Relaxed point defects in YAgTe2 (P-421m)

Each is one defect in a periodic cell, named by the atoms that it adds and removes. Nearby atoms may have rearranged, and its site needn't be the most stable one. Unless it was free, the lattice is the bulk crystal's, which may come from another functional.

Ag in place of one Te atom (Ag13Te23Y12, charge +3), relaxed in r2SCAN+rVV10:
48
Lattice="7.1141 7.1141 0 -7.1141 7.1141 0 0 0 13.8977" pbc="T T T"
Ag -7.048 7.104 0.042
Ag -3.513 10.627 0.007
Y -0.003 3.475 0.675
Y 0.026 10.669 0.93
Te -2.085 5.568 1.318
Te 4.983 5.638 1.341
Te 2.124 8.452 1.296
Te -4.983 8.617 1.383
Ag -0.175 7.319 2.383
Te 1.532 12.132 3.194
Te -1.248 2.247 3.254
Te -1.589 9.493 3.375
Y 3.788 7.305 3.6
Y -3.484 7.144 3.686
Ag 3.581 10.631 4.517
Ag -0.033 14.159 4.474
Ag -0.406 7.626 5.221
Y 0.169 10.85 5.568
Ag -3.187 10.3 5.683
Y -0.115 3.349 5.82
Te 2.158 8.518 5.836
Te -2.117 5.587 5.921
Te 4.986 5.737 5.892
Te -5.087 8.368 5.972
Te 1.449 4.958 7.852
Te -1.329 9.195 7.867
Te -1.487 2.002 8.034
Te 1.539 12.091 7.973
Y 3.499 7.072 8.342
Y -3.47 7.088 8.353
Ag -3.529 10.61 9.162
Ag 0.026 7.015 9.294
Ag 3.563 10.635 9.362
Ag 0.066 14.119 9.356
Y 0.021 3.528 10.135
Y 0.04 10.658 10.185
Te 4.988 5.587 10.542
Te -2.081 5.644 10.634
Te -4.951 8.547 10.559
Te 2.09 8.491 10.615
Te -1.423 1.998 12.475
Te 1.529 4.888 12.454
Te -1.394 9.23 12.569
Te 1.48 12.118 12.592
Y 3.586 7 12.914
Y -3.547 7.182 12.951
Ag -0.074 6.904 13.514
Ag 3.596 10.592 13.627

Ag in place of one Te atom (Ag13Te23Y12, charge -1), relaxed in r2SCAN+rVV10:
48
Lattice="7.1141 7.1141 0 -7.1141 7.1141 0 0 0 13.8977" pbc="T T T"
Ag -0.068 0.086 0.019
Ag 3.489 10.642 0.044
Ag 3.481 3.641 0.057
Ag -0.085 7.098 0.102
Y -0.295 3.606 0.961
Y -0.027 10.679 1.115
Te 4.915 5.661 1.391
Te -2.333 5.767 1.383
Te 2.087 8.504 1.425
Te -5.093 8.722 1.39
Ag 2.138 4.244 2.772
Ag 0.232 6.187 2.93
Te 1.462 12.228 3.345
Te -1.459 2.07 3.389
Te -1.269 9.158 3.497
Y 3.392 6.826 3.814
Y -3.637 7.379 3.842
Ag 0.047 0.05 4.734
Ag 3.549 10.62 4.779
Ag -3.407 10.692 4.808
Y 0.356 3.821 5.244
Y 0.109 10.757 5.652
Te -2.052 5.687 5.817
Te 2.053 8.499 5.909
Te 5.098 5.725 6.108
Te -5.05 8.589 6.197
Te -1.414 2.259 7.834
Te 1.445 5.092 7.953
Te -1.396 9.264 7.991
Te 1.467 12.13 8.083
Y -3.405 7.029 8.255
Y 3.569 7.275 8.314
Ag 3.547 3.586 9.244
Ag -3.48 3.566 9.292
Ag -0.009 7.144 9.319
Ag 6.971 7.229 9.251
Y -0.018 3.583 10.148
Y -0.042 10.723 10.278
Te -5.01 8.562 10.526
Te 4.935 5.715 10.613
Te -2.126 5.711 10.699
Te 2.095 8.613 10.659
Te -1.529 2.113 12.558
Te 1.324 5.001 12.602
Te -1.46 9.292 12.678
Te 1.379 12.17 12.701
Y -3.647 7.254 12.944
Y 3.471 7.086 13

Ag in place of one Te atom (Ag13Te23Y12, charge -3), loosely relaxed in r2SCAN+rVV10:
48
Lattice="7.1141 7.1141 0 -7.1141 7.1141 0 0 0 13.8977" pbc="T T T"
Y -0.119 3.511 0.808
Y -0.002 10.704 0.877
Ag 2.837 4.452 1.136
Te -2.124 5.766 1.246
Te -4.933 8.637 1.166
Te 5.227 5.876 1.294
Te 2.306 8.82 1.315
Ag 0.763 6.473 1.411
Te -1.309 2.205 3.342
Ag 1.287 4.66 3.336
Te -1.385 9.23 3.284
Te 1.449 12.162 3.263
Y 3.224 6.775 3.545
Y -3.625 7.233 3.631
Ag 0.062 6.871 4.317
Ag 3.478 3.562 4.416
Ag -3.545 3.548 4.603
Ag 0.002 14.221 4.639
Y 0.031 10.701 5.527
Y 0.065 3.657 5.627
Te 2.126 8.554 5.849
Te -2.17 5.708 5.859
Te 4.99 5.668 5.877
Te -5.019 8.521 6.004
Te -1.405 2.11 7.873
Te -1.453 9.21 7.864
Te 1.446 5.03 7.988
Te 1.426 12.016 7.984
Y -3.566 7.045 8.24
Y 3.562 7.154 8.223
Ag -3.481 3.517 9.23
Ag 0.019 7.178 9.246
Ag -3.517 10.671 9.228
Ag -0.013 14.17 9.244
Y -0.042 3.496 10.214
Y -0.125 10.573 10.257
Te -2.103 5.683 10.527
Te 4.951 5.7 10.549
Te -4.984 8.535 10.489
Te 2.146 8.554 10.561
Te 1.394 4.94 12.399
Te 1.452 12.121 12.446
Te -1.533 2.029 12.46
Te -1.427 9.236 12.641
Y -3.525 7.142 12.864
Y 3.391 7.002 13.039
Ag -3.457 3.747 13.757
Ag -6.929 7.19 13.769

Ag in place of one Te atom (Ag13Te23Y12, charge -2, atomic moments summing to 0.6 μB), relaxed in r2SCAN+rVV10:
48
Lattice="7.1141 7.1141 0 -7.1141 7.1141 0 0 0 13.8977" pbc="T T T"
Y -0.151 3.49 0.798
Y -0.015 10.671 0.874
Ag 2.812 4.444 1.043
Te -4.914 8.694 1.225
Te -2.082 5.787 1.264
Te 5.202 5.843 1.272
Ag 0.791 6.429 1.329
Te 2.296 8.795 1.308
Te 1.45 12.153 3.244
Te -1.365 2.161 3.33
Ag 1.345 4.67 3.341
Te -1.399 9.236 3.289
Y 3.315 6.838 3.523
Y -3.599 7.197 3.633
Ag 0.091 6.893 4.396
Ag 3.501 3.553 4.58
Ag 3.542 10.65 4.587
Ag -0.004 14.208 4.607
Y 0.031 10.703 5.526
Y 0.012 3.589 5.639
Te 2.096 8.513 5.837
Te -2.143 5.698 5.854
Te 4.979 5.665 5.881
Te -5.013 8.524 5.973
Te -1.432 2.074 7.881
Te -1.434 9.227 7.881
Te 1.448 12.044 7.946
Te 1.419 5.007 7.97
Y 3.527 7.127 8.243
Y -3.542 7.075 8.253
Ag -3.494 3.527 9.235
Ag 0.01 7.16 9.248
Ag -3.53 10.673 9.222
Ag 0 14.159 9.255
Y -0.057 3.499 10.201
Y -0.091 10.619 10.248
Te -2.123 5.681 10.536
Te 4.95 5.691 10.547
Te -4.988 8.544 10.5
Te 2.134 8.572 10.55
Te 1.363 4.964 12.392
Te -1.546 2.028 12.456
Te 1.457 12.158 12.505
Te -1.397 9.231 12.6
Y -3.513 7.187 12.877
Y 3.391 7.008 12.995
Ag -3.446 3.759 13.777
Ag -6.926 7.259 13.792

Ag in place of one Y atom (Ag13Te24Y11, charge -2), relaxed in r2SCAN+rVV10:
48
Lattice="7.1141 7.1141 0 -7.1141 7.1141 0 0 0 13.8977" pbc="T T T"
Ag 0.073 3.627 0.878
Y -0.003 10.684 0.917
Te -2.1 5.612 1.294
Te 4.988 5.655 1.35
Te -5.041 8.602 1.295
Te 2.089 8.555 1.353
Te -1.441 2.104 3.262
Te 1.445 5.013 3.284
Te -1.412 9.236 3.316
Te 1.431 12.109 3.318
Y -3.549 7.125 3.547
Y 3.562 7.125 3.736
Ag 3.532 3.583 4.593
Ag 0.027 7.07 4.624
Ag 7.055 7.144 4.616
Ag 3.595 10.612 4.602
Y -0.017 3.558 5.497
Y -0.006 10.685 5.562
Te -2.149 5.68 5.92
Te -4.986 8.544 5.917
Te 4.99 5.659 6.003
Te 2.1 8.569 6.003
Te -1.415 2.117 7.944
Te 1.426 4.978 7.943
Te -1.42 9.224 7.942
Te 1.441 12.116 7.941
Y -3.556 7.128 8.311
Y 3.549 7.122 8.346
Ag -3.527 3.552 9.273
Ag 0.01 7.086 9.292
Ag 7.105 7.109 9.298
Ag -3.557 10.662 9.267
Y -0.008 10.689 10.207
Y -0.012 3.561 10.287
Te -2.144 5.692 10.596
Te 4.986 5.671 10.592
Te -4.984 8.541 10.594
Te 2.115 8.58 10.592
Te 1.495 5.032 12.523
Te -1.442 2.093 12.567
Te -1.413 9.215 12.56
Te 1.445 12.118 12.561
Y 3.568 7.138 12.99
Y -3.551 7.127 13.07
Ag 0.026 7.071 13.891
Ag 7.077 7.087 13.888
Ag 3.545 10.603 13.877
Ag -3.53 10.681 13.871

Y in place of one Te atom (Ag12Te23Y13, charge +1, atomic moments summing to 1.3 μB), relaxed in r2SCAN+rVV10:
48
Lattice="7.1141 7.1141 0 -7.1141 7.1141 0 0 0 13.8977" pbc="T T T"
Ag -0.123 7.448 0.03
Ag -3.634 10.583 0.057
Y -0.257 3.073 0.652
Y -0.112 10.66 1.07
Te -1.885 5.6 1.31
Te -5.021 8.488 1.326
Te 2.186 8.598 1.305
Te 4.74 5.547 1.604
Y 1.567 5.543 1.836
Te -1.352 2.244 3.337
Te 1.449 12.156 3.291
Te -1.074 8.906 3.411
Y -3.473 7.109 3.648
Y 3.624 7.435 3.93
Ag 0.464 6.597 4.551
Ag 0.069 0.09 4.73
Ag -3.555 3.646 4.716
Ag 2.474 4.686 4.775
Y 0.01 10.715 5.558
Y -0.142 3.523 5.739
Te -4.858 8.818 5.738
Te 4.993 5.697 5.942
Te -2.101 5.745 5.968
Te 2.174 8.708 6.158
Te 1.484 5.018 7.922
Te -1.398 9.269 7.92
Te 1.455 12.194 7.917
Te -1.409 2.086 8.042
Y -3.591 7.253 8.257
Y 3.602 7.097 8.388
Ag -0.015 7.123 9.25
Ag -3.55 10.628 9.254
Ag 3.482 10.624 9.289
Ag 0.027 14.195 9.324
Y 0.058 3.619 10.184
Y 0.07 10.69 10.171
Te -2.143 5.69 10.516
Te 4.997 5.59 10.61
Te 2.067 8.493 10.643
Te -4.979 8.566 10.635
Te -1.553 1.934 12.223
Te -1.516 9.363 12.543
Te 1.351 4.964 12.676
Te 1.431 12.076 12.689
Y -3.477 7.078 12.941
Y 3.56 6.995 12.965
Ag -3.401 3.589 13.69
Ag 6.857 6.951 13.814

Y in place of one Te atom (Ag12Te23Y13, charge +3), loosely relaxed in r2SCAN+rVV10:
48
Lattice="7.1141 7.1141 0 -7.1141 7.1141 0 0 0 13.8977" pbc="T T T"
Ag -0.155 6.953 0.155
Ag -3.058 10.264 0.369
Y -0.716 3.307 0.669
Y 0.026 10.622 1.097
Te 4.831 5.644 1.397
Te -2.327 5.655 1.401
Te 2.08 8.366 1.42
Te -5.178 8.957 1.483
Y 1.979 5.046 1.904
Te 1.445 12.181 3.289
Te -1.366 2.258 3.411
Te -1.258 9.039 3.418
Y -3.64 7.24 3.776
Y 3.649 7.379 3.974
Ag 0.706 6.404 4.291
Ag 7.045 7.091 4.644
Ag -3.565 3.629 4.832
Ag -3.128 10.317 5.075
Y 0.068 10.764 5.593
Y 0.005 3.727 5.673
Te -2.104 5.801 5.916
Te 4.961 5.671 6.001
Te -5.122 8.627 6.003
Te 2.086 8.636 6.094
Te -1.444 9.284 7.923
Te -1.423 2.165 7.951
Te 1.468 5.091 7.957
Te 1.417 12.215 7.989
Y -3.55 7.185 8.326
Y 3.595 7.169 8.387
Ag 3.541 3.542 9.249
Ag 3.515 10.675 9.236
Ag -0.097 7.129 9.256
Ag 7.049 7.149 9.322
Y 0.005 3.657 10.135
Y -0.022 10.738 10.185
Te -2.168 5.685 10.598
Te 2.012 8.563 10.58
Te 4.908 5.605 10.671
Te -5.023 8.628 10.66
Te -1.706 2.015 12.253
Te -1.252 9.106 12.613
Te 1.299 12.205 12.693
Te 1.281 4.866 12.807
Y 3.379 7.05 12.841
Y -3.508 7.145 12.903
Ag 0.458 0.566 13.295
Ag 3.304 10.56 13.756

Y in place of one Te atom (Ag12Te23Y13, charge +5), loosely relaxed in r2SCAN+rVV10:
48
Lattice="7.1141 7.1141 0 -7.1141 7.1141 0 0 0 13.8977" pbc="T T T"
Y -0.086 3.529 0.609
Y -0.02 10.639 0.802
Te 4.983 5.621 1.19
Te -5.036 8.711 1.183
Te 1.99 8.332 1.345
Te -2.005 5.771 1.377
Te 1.486 12.094 3.129
Te -1.105 2.308 3.273
Te -1.683 9.507 3.256
Y -0.009 7.171 3.403
Y 4.009 7.298 3.452
Y -3.85 7.33 3.569
Ag -3.454 3.558 4.223
Ag -0.006 14.116 4.55
Te -2.025 5.784 5.506
Te 2.024 8.425 5.467
Y 0.073 10.843 5.516
Ag -3.121 10.233 5.625
Y -0.112 3.468 5.866
Te 4.912 5.747 5.854
Te -5.146 8.448 6.018
Ag 0.138 6.886 6.781
Te -1.289 9.208 7.834
Te 1.577 12.085 7.809
Te -1.589 2.043 7.932
Te 1.541 4.801 8.014
Y -3.431 7.084 8.264
Y 3.382 7.146 8.253
Ag 3.531 10.673 9.245
Ag 0.04 14.11 9.204
Ag -3.301 10.44 9.43
Ag 0.106 6.92 9.574
Y 0.073 10.771 10.13
Y -0.114 3.428 10.186
Te 4.964 5.681 10.433
Te -5.013 8.485 10.465
Te -2.145 5.629 10.584
Te 2.102 8.589 10.592
Te 1.404 4.95 12.378
Te -1.404 9.234 12.424
Te -1.544 2.007 12.504
Te 1.479 12.137 12.559
Y 3.5 6.986 12.839
Y -3.553 7.21 12.869
Ag -3.389 3.78 13.577
Ag -0.035 7.044 13.729
Ag -3.535 10.679 13.657
Ag -7.082 7.107 13.865

Y in place of one Te atom (Ag12Te23Y13, charge -1, atomic moments summing to 1.3 μB), loosely relaxed in r2SCAN+rVV10:
48
Lattice="7.1141 7.1141 0 -7.1141 7.1141 0 0 0 13.8977" pbc="T T T"
Ag -0.077 7.282 0.033
Ag -3.486 10.622 0.048
Y -0.469 3.056 0.9
Y -0.104 10.641 1.056
Te -5.029 8.59 1.327
Te -1.999 5.661 1.387
Te 2.093 8.499 1.427
Te 4.841 5.674 1.466
Y 1.601 5.282 1.961
Te 1.455 12.168 3.238
Te -1.517 2.051 3.519
Te -1.432 9.271 3.452
Y -3.543 7.154 3.759
Y 3.394 7.03 4.043
Ag 3.219 3.938 4.192
Ag 0.3 6.855 4.251
Ag -3.622 3.645 4.743
Ag -7.042 7.077 4.781
Y 0.32 3.938 5.162
Y 0.06 10.791 5.592
Te -4.981 8.654 5.936
Te -2.095 5.705 5.957
Te 5.094 5.708 6.135
Te 2.113 8.723 6.153
Te -1.319 2.249 7.861
Te 1.513 5.097 7.911
Te -1.408 9.28 7.931
Te 1.468 12.184 8.045
Y -3.528 7.189 8.271
Y 3.665 7.249 8.36
Ag -3.488 3.508 9.243
Ag 3.556 3.556 9.245
Ag -0.021 7.131 9.246
Ag -0.061 0.105 9.279
Y 0.057 3.632 10.136
Y 0.005 10.713 10.189
Te 4.964 5.644 10.635
Te -2.12 5.706 10.596
Te -4.97 8.588 10.626
Te 2.058 8.561 10.633
Te -1.578 1.988 12.3
Te -1.456 9.27 12.555
Te 1.299 4.901 12.728
Te 1.419 12.1 12.675
Y 3.442 7.035 12.954
Y -3.527 7.104 12.984
Ag 6.949 7.054 13.816
Ag 3.562 10.615 13.81

Y in place of one Te atom (Ag12Te23Y13, charge -3), loosely relaxed in r2SCAN+rVV10:
48
Lattice="7.1141 7.1141 0 -7.1141 7.1141 0 0 0 13.8977" pbc="T T T"
Ag -0.123 7.24 0.09
Ag -3.453 10.585 0.059
Y -0.531 3.058 0.687
Y -0.1 10.611 1.099
Te -5.071 8.621 1.328
Te -2.02 5.626 1.431
Te 4.828 5.587 1.564
Te 1.953 8.393 1.616
Y 1.616 5.223 1.97
Te 1.465 12.167 3.253
Te -1.501 2.055 3.438
Te -1.433 9.276 3.552
Y -3.541 7.176 3.685
Y 3.358 6.946 4.006
Ag 3.155 3.871 4.25
Ag 0.275 6.719 4.273
Ag -3.593 3.601 4.705
Ag -7.086 7.098 4.745
Y 0.258 3.828 5.282
Y 0.119 10.808 5.632
Te -2.119 5.698 5.941
Te -4.979 8.588 5.962
Te 5.118 5.7 6.149
Te 2.144 8.704 6.157
Te -1.268 2.278 7.846
Te 1.554 5.101 7.92
Te -1.358 9.287 7.964
Te 1.494 12.193 8.096
Y -3.473 7.178 8.274
Y 3.714 7.264 8.364
Ag -0.073 0.141 9.348
Ag -3.436 3.488 9.275
Ag 0.02 7.118 9.276
Ag -3.531 10.678 9.269
Y 0.131 3.639 10.216
Y 0.043 10.735 10.252
Te -2.086 5.697 10.621
Te -4.896 8.566 10.634
Te 2.093 8.565 10.65
Te 4.966 5.627 10.672
Te -1.478 1.913 12.095
Te -1.416 9.255 12.565
Te 1.366 4.949 12.751
Te 1.478 12.081 12.754
Y -3.484 7.097 13.046
Y 3.552 7.16 13.067
Ag 6.841 6.981 13.818
Ag 3.472 10.282 13.821

Y in place of one Te atom (Ag12Te23Y13, charge +2, atomic moments summing to 0.7 μB), relaxed in r2SCAN+rVV10:
48
Lattice="7.1141 7.1141 0 -7.1141 7.1141 0 0 0 13.8977" pbc="T T T"
Ag -0.129 7.431 0.015
Ag 3.465 3.486 0.068
Y -0.273 3.063 0.638
Y -0.101 10.634 1.073
Te -1.866 5.602 1.324
Te 2.198 8.549 1.252
Te -5.02 8.522 1.363
Te 4.756 5.594 1.523
Y 1.501 5.489 1.966
Te -1.342 2.298 3.338
Te 1.451 12.158 3.283
Te -1.068 8.88 3.396
Y -3.476 7.101 3.679
Y 3.635 7.465 3.873
Ag 0.467 6.626 4.614
Ag 0.087 0.117 4.709
Ag -3.558 3.673 4.716
Ag 2.471 4.707 4.873
Y 0.007 10.699 5.549
Y -0.148 3.507 5.782
Te -4.856 8.821 5.752
Te 4.997 5.715 5.889
Te -2.09 5.745 5.986
Te 2.195 8.709 6.135
Te 1.474 5.016 7.932
Te -1.41 9.266 7.913
Te 1.453 12.191 7.902
Te -1.407 2.066 8.078
Y 3.605 7.08 8.348
Y -3.594 7.243 8.279
Ag -0.046 7.12 9.239
Ag -3.56 10.61 9.25
Ag -7.058 7.065 9.325
Ag 3.485 10.646 9.272
Y 0.061 3.617 10.179
Y 0.066 10.686 10.157
Te -2.147 5.678 10.544
Te 4.99 5.582 10.588
Te 2.067 8.491 10.602
Te -4.984 8.568 10.653
Te -1.546 1.895 12.24
Te -1.523 9.367 12.551
Te 1.31 4.953 12.721
Te 1.431 12.066 12.691
Y 3.517 6.975 12.862
Y -3.489 7.094 12.95
Ag -3.38 3.623 13.666
Ag 6.955 6.982 13.806

Y in place of one Te atom (Ag12Te23Y13, charge +4, atomic moments summing to 0.4 μB), loosely relaxed in r2SCAN+rVV10:
48
Lattice="7.1141 7.1141 0 -7.1141 7.1141 0 0 0 13.8977" pbc="T T T"
Y -0.053 3.595 0.728
Y -0.01 10.595 0.842
Te 4.998 5.591 1.174
Te -5.013 8.723 1.206
Te -2.054 5.78 1.377
Te 1.993 8.302 1.378
Te 1.501 12.085 3.144
Te -1.227 2.171 3.248
Te -1.613 9.451 3.293
Y 0.007 7.028 3.423
Y 3.927 7.107 3.499
Y -3.824 7.351 3.589
Ag 3.625 10.585 4.283
Ag -0.016 14.079 4.536
Te 2.036 8.391 5.508
Y 0.102 10.788 5.515
Y 0.05 3.63 5.618
Te -2.119 5.751 5.56
Ag -3.147 10.238 5.574
Te 4.97 5.703 5.929
Te -5.172 8.46 6.026
Ag 0.08 6.869 6.754
Te -1.551 2.164 7.749
Te 1.549 12.096 7.827
Te -1.302 9.202 7.861
Te 1.56 4.861 8.014
Y 3.46 7.211 8.248
Y -3.448 7.086 8.254
Ag 7.085 7.108 9.109
Ag -3.548 3.552 9.194
Ag -3.311 10.476 9.436
Ag 0.104 6.961 9.557
Y -0.148 3.438 10.127
Y 0.079 10.777 10.136
Te 4.996 5.714 10.448
Te -5.04 8.502 10.451
Te -2.16 5.645 10.584
Te 2.134 8.615 10.587
Te 1.383 4.965 12.378
Te -1.405 9.232 12.427
Te -1.492 2.048 12.562
Te 1.475 12.126 12.592
Y 3.508 7.015 12.85
Y -3.578 7.224 12.867
Ag 3.557 3.582 13.65
Ag -3.374 3.782 13.604
Ag -0.055 7.048 13.735
Ag -7.063 7.114 13.889

Y in place of one Te atom (Ag12Te23Y13, charge -2, atomic moments summing to 0.7 μB), loosely relaxed in r2SCAN+rVV10:
48
Lattice="7.1141 7.1141 0 -7.1141 7.1141 0 0 0 13.8977" pbc="T T T"
Ag -0.129 7.233 0.089
Ag -3.452 10.568 0.066
Y -0.525 3.063 0.722
Y -0.098 10.612 1.112
Te -5.067 8.601 1.319
Te -2.041 5.628 1.402
Te 4.816 5.583 1.557
Te 1.978 8.381 1.59
Y 1.63 5.23 1.937
Te 1.469 12.159 3.263
Te -1.514 2.038 3.436
Te -1.42 9.276 3.544
Y -3.543 7.182 3.72
Y 3.387 6.97 4.082
Ag 3.15 3.886 4.239
Ag 0.298 6.724 4.257
Ag -3.586 3.6 4.725
Ag -7.079 7.099 4.759
Y 0.25 3.831 5.264
Y 0.11 10.805 5.638
Te -2.108 5.7 5.936
Te -4.98 8.609 5.961
Te 5.12 5.702 6.163
Te 2.143 8.712 6.174
Te -1.28 2.27 7.853
Te 1.553 5.102 7.903
Te -1.362 9.279 7.966
Te 1.496 12.197 8.088
Y -3.471 7.176 8.283
Y 3.707 7.259 8.394
Ag -0.068 0.13 9.343
Ag -3.447 3.498 9.277
Ag 0.024 7.115 9.276
Ag -3.532 10.677 9.259
Y 0.128 3.643 10.172
Y 0.043 10.733 10.242
Te -2.083 5.699 10.626
Te -4.905 8.575 10.627
Te 4.967 5.621 10.673
Te 2.089 8.565 10.661
Te -1.478 1.925 12.115
Te -1.412 9.254 12.574
Te 1.37 4.945 12.731
Te 1.462 12.08 12.755
Y -3.504 7.106 13.019
Y 3.553 7.142 13.051
Ag 6.835 6.987 13.823
Ag 3.467 10.285 13.801

Y in place of one Ag atom (Ag11Te24Y13, charge +2), loosely relaxed in r2SCAN+rVV10:
48
Lattice="7.1141 7.1141 0 -7.1141 7.1141 0 0 0 13.8977" pbc="T T T"
Ag -0.005 7.101 0.009
Y -7.107 7.114 0.092
Ag 3.56 10.658 0.209
Y 0.071 3.778 1.002
Y -0.074 10.484 1.005
Te 4.87 5.578 1.24
Te -4.87 8.671 1.252
Te -2.115 5.738 1.409
Te 2.098 8.494 1.404
Te -1.363 2.064 3.181
Te 1.388 12.157 3.194
Te 1.486 5.017 3.378
Te -1.477 9.214 3.376
Y -3.611 7.136 3.768
Y 3.627 7.099 3.753
Ag -3.538 3.539 4.58
Ag 0.003 14.22 4.638
Ag -0.011 7.103 4.723
Ag -3.557 10.664 4.712
Y -0.022 3.546 5.551
Y 0.024 10.688 5.554
Te 2.148 8.578 5.947
Te -2.157 5.637 5.96
Te 5.029 5.666 5.996
Te -5.03 8.56 6.002
Te -1.435 2.081 7.903
Te 1.468 4.974 7.931
Te -1.438 9.253 7.939
Te 1.445 12.163 7.897
Y -3.555 7.143 8.348
Y 3.571 7.105 8.34
Ag -0.008 7.099 9.196
Ag 3.556 10.669 9.169
Ag 7.103 7.11 9.287
Ag -3.546 10.66 9.274
Y -0.009 3.509 10.133
Y 0.013 10.752 10.136
Te -2.113 5.617 10.533
Te 2.095 8.609 10.525
Te 5.012 5.72 10.686
Te -5.024 8.513 10.69
Te 1.384 5.018 12.486
Te -1.351 9.207 12.486
Te -1.492 2.205 12.67
Te 1.51 12.029 12.674
Y -3.361 7.06 12.893
Y 3.368 7.193 12.889
Ag -3.529 10.662 13.649

Y in place of one Ag atom (Ag11Te24Y13, charge +1, atomic moments summing to 0.6 μB), loosely relaxed in r2SCAN+rVV10:
48
Lattice="7.1141 7.1141 0 -7.1141 7.1141 0 0 0 13.8977" pbc="T T T"
Ag 0.004 7.123 0.009
Y 0.167 3.684 0.915
Y -0.163 10.578 0.924
Y 7.102 7.104 0.988
Te 4.646 5.454 1.3
Te -2.093 5.641 1.339
Te 2.096 8.599 1.334
Te -4.657 8.785 1.3
Te -1.332 2.042 3.169
Te 1.34 12.202 3.177
Te 1.431 5.014 3.383
Te -1.403 9.206 3.383
Y -3.538 7.113 3.682
Y 3.547 7.124 3.674
Ag -3.52 3.536 4.635
Ag 7.093 7.111 4.612
Ag 0.002 7.096 4.675
Ag -3.546 10.655 4.686
Y 0.015 3.522 5.576
Y -0.02 10.723 5.578
Te -2.141 5.608 5.927
Te 2.136 8.625 5.91
Te 4.978 5.699 5.952
Te -4.995 8.524 5.953
Te -1.443 2.067 7.892
Te 1.419 4.97 7.949
Te 1.453 12.16 7.897
Te -1.393 9.238 7.956
Y -3.519 7.121 8.326
Y 3.511 7.127 8.319
Ag -0.015 7.077 9.245
Ag 3.558 10.647 9.197
Ag -7.102 7.113 9.271
Ag -3.534 10.667 9.263
Y -0.044 3.455 10.183
Y 0.041 10.8 10.189
Te -2.15 5.583 10.575
Te 4.972 5.713 10.586
Te -4.971 8.53 10.594
Te 2.115 8.632 10.578
Te 1.384 5.08 12.418
Te -1.371 9.168 12.427
Te -1.295 1.973 12.743
Te 1.331 12.256 12.743
Y -3.468 7.064 12.925
Y 3.492 7.186 12.92
Ag 3.557 3.557 13.413
Ag -3.534 3.557 13.875
